Relaxed structures: Hg0.125Cd0.5625Mg0.3125Se0.25Te0.75/Hg0.0625Mg0.9375Te on CdTe(110)

Each layer is strained to the substrate's lattice, and an alloy is one quasirandom cell.

Bulk Hg0.125Cd0.5625Mg0.3125Se0.25Te0.75, strained in its (110) plane (9 Cd, 2 Hg, 5 Mg, 4 Se and 12 Te atoms), relaxed in r2SCAN+rVV10:
32
Lattice="9.232 0 0 0 13.056 0 0 0 8.8644" pbc="T T T"
Mg 4.616 6.648 0.969
Se 2.314 11.372 1.039
Te 2.333 5.028 1.122
Te 6.893 4.972 1.065
Mg 9.222 6.542 1.082
Te 6.896 11.407 1.088
Hg 0.069 12.968 1.084
Cd 4.48 12.952 1.1
Te 0.054 1.635 3.348
Te 4.557 1.637 3.329
Cd 6.909 3.239 3.332
Te 4.568 8.186 3.31
Cd 6.945 9.712 3.344
Cd 2.305 9.912 3.304
Cd 2.318 3.373 3.426
Te 0.064 8.151 3.353
Cd 0.127 12.892 5.546
Cd 4.501 12.938 5.534
Se 2.298 4.991 5.567
Te 6.923 4.972 5.586
Mg 0.13 6.431 5.57
Cd 4.512 6.547 5.629
Se 2.333 11.351 5.595
Te 6.913 11.423 5.568
Te 4.6 1.642 7.739
Te 0.025 1.651 7.713
Hg 2.316 3.319 7.738
Te 0.088 8.21 7.729
Cd 6.843 9.623 7.743
Mg 6.922 3.217 7.755
Se 4.52 8.222 7.767
Mg 2.422 9.848 7.758

A superlattice of the two layers (18 Cd, 6 Hg, 40 Mg, 8 Se and 56 Te atoms), relaxed in r2SCAN:
128
Lattice="9.232 0 0 0 13.056 0 0 0 35.8194" pbc="T T T"
Te 2.307 4.931 1.049
Mg 0.006 6.524 1.041
Te 6.911 11.411 1.034
Hg 0.048 13.016 1.04
Cd 4.504 12.969 1.033
Te 6.928 4.922 1.055
Mg 4.614 6.512 1.067
Se 2.3 11.411 1.089
Te 4.56 1.615 3.305
Cd 6.92 3.206 3.335
Te 0.07 8.12 3.319
Te 4.567 8.155 3.322
Cd 6.948 9.69 3.286
Cd 2.306 9.893 3.318
Te 0.057 1.607 3.354
Cd 2.314 3.357 3.416
Te 6.91 11.376 5.543
Cd 4.509 12.92 5.522
Se 2.297 4.966 5.565
Te 6.938 4.959 5.58
Mg 0.144 6.425 5.555
Cd 4.514 6.521 5.647
Se 2.336 11.328 5.611
Cd 0.118 12.86 5.553
Te 0.004 1.631 7.718
Te 4.609 1.624 7.74
Te 0.097 8.181 7.729
Cd 6.846 9.598 7.742
Mg 6.915 3.225 7.756
Hg 2.308 3.289 7.752
Se 4.519 8.198 7.785
Mg 2.425 9.826 7.766
Mg 4.615 6.627 9.843
Te 6.895 4.955 9.941
Se 2.317 11.356 9.895
Te 2.33 5.005 10.001
Mg 9.222 6.528 9.958
Te 6.897 11.37 9.969
Cd 4.491 12.936 9.975
Hg 0.057 12.95 9.958
Cd 2.311 9.889 12.149
Te 0.054 1.6 12.24
Te 4.562 1.604 12.226
Cd 6.914 3.211 12.208
Te 0.068 8.125 12.236
Te 4.571 8.154 12.187
Cd 6.946 9.693 12.247
Cd 2.319 3.345 12.31
Se 2.334 11.338 14.436
Se 2.298 4.957 14.464
Te 6.943 4.952 14.456
Mg 0.141 6.412 14.454
Cd 4.523 6.503 14.503
Te 6.912 11.393 14.488
Cd 0.119 12.886 14.471
Cd 4.51 12.937 14.466
Mg 2.426 9.745 16.505
Te 9.219 1.66 16.634
Te 0.074 8.156 16.634
Se 4.534 8.166 16.647
Te 4.617 1.651 16.681
Hg 2.298 3.31 16.666
Mg 6.908 3.263 16.659
Cd 6.841 9.612 16.681
Mg 4.612 6.654 18.749
Te 2.357 11.372 18.811
Te 2.333 5.013 18.934
Te 6.889 4.977 18.868
Mg 9.222 6.544 18.9
Te 6.863 11.393 18.917
Hg 0.001 12.997 18.902
Mg 4.591 13.049 18.922
Te 4.618 1.67 21.148
Mg 2.321 3.274 21.127
Mg 6.908 3.298 21.115
Te 4.616 8.19 21.099
Mg 2.309 9.789 21.117
Te 9.227 1.699 21.161
Te 9.23 8.197 21.155
Mg 6.92 9.784 21.185
Mg 0.003 -0.001 23.381
Mg 4.612 0.008 23.396
Te 2.308 4.932 23.384
Te 6.922 4.935 23.384
Mg 0.001 6.531 23.396
Mg 4.613 6.533 23.356
Te 2.309 11.456 23.371
Te 6.923 11.469 23.406
Te 0.001 1.7 25.595
Te 4.613 1.671 25.641
Mg 2.316 3.28 25.641
Mg 6.914 3.279 25.64
Te 0.002 8.194 25.644
Te 4.613 8.188 25.617
Mg 2.308 9.797 25.629
Mg 6.924 9.787 25.634
Hg 0.002 0.001 27.89
Mg 4.612 0.022 27.892
Te 2.309 4.937 27.89
Te 6.922 4.938 27.892
Mg 0.001 6.535 27.895
Mg 4.614 6.541 27.883
Te 2.349 11.418 27.912
Te 6.881 11.428 27.89
Te 4.616 1.676 30.139
Mg 2.317 3.284 30.144
Te 0.001 8.189 30.149
Te 4.614 8.185 30.148
Mg 6.924 9.781 30.143
Te 9.231 1.703 30.184
Mg 6.914 3.291 30.153
Mg 2.307 9.788 30.193
Te 2.311 4.939 32.4
Te 6.921 4.946 32.417
Mg 0.008 6.545 32.41
Mg 4.607 6.552 32.42
Te 6.921 11.454 32.374
Mg 0.007 13.028 32.374
Mg 4.609 13.045 32.368
Te 2.312 11.439 32.458
Te 0.013 1.67 34.587
Te 4.606 1.651 34.605
Mg 6.919 3.244 34.647
Mg 2.317 3.257 34.637
Te 0.028 8.225 34.65
Mg 6.926 9.771 34.605
Te 4.588 8.225 34.67
Mg 2.305 9.886 34.809
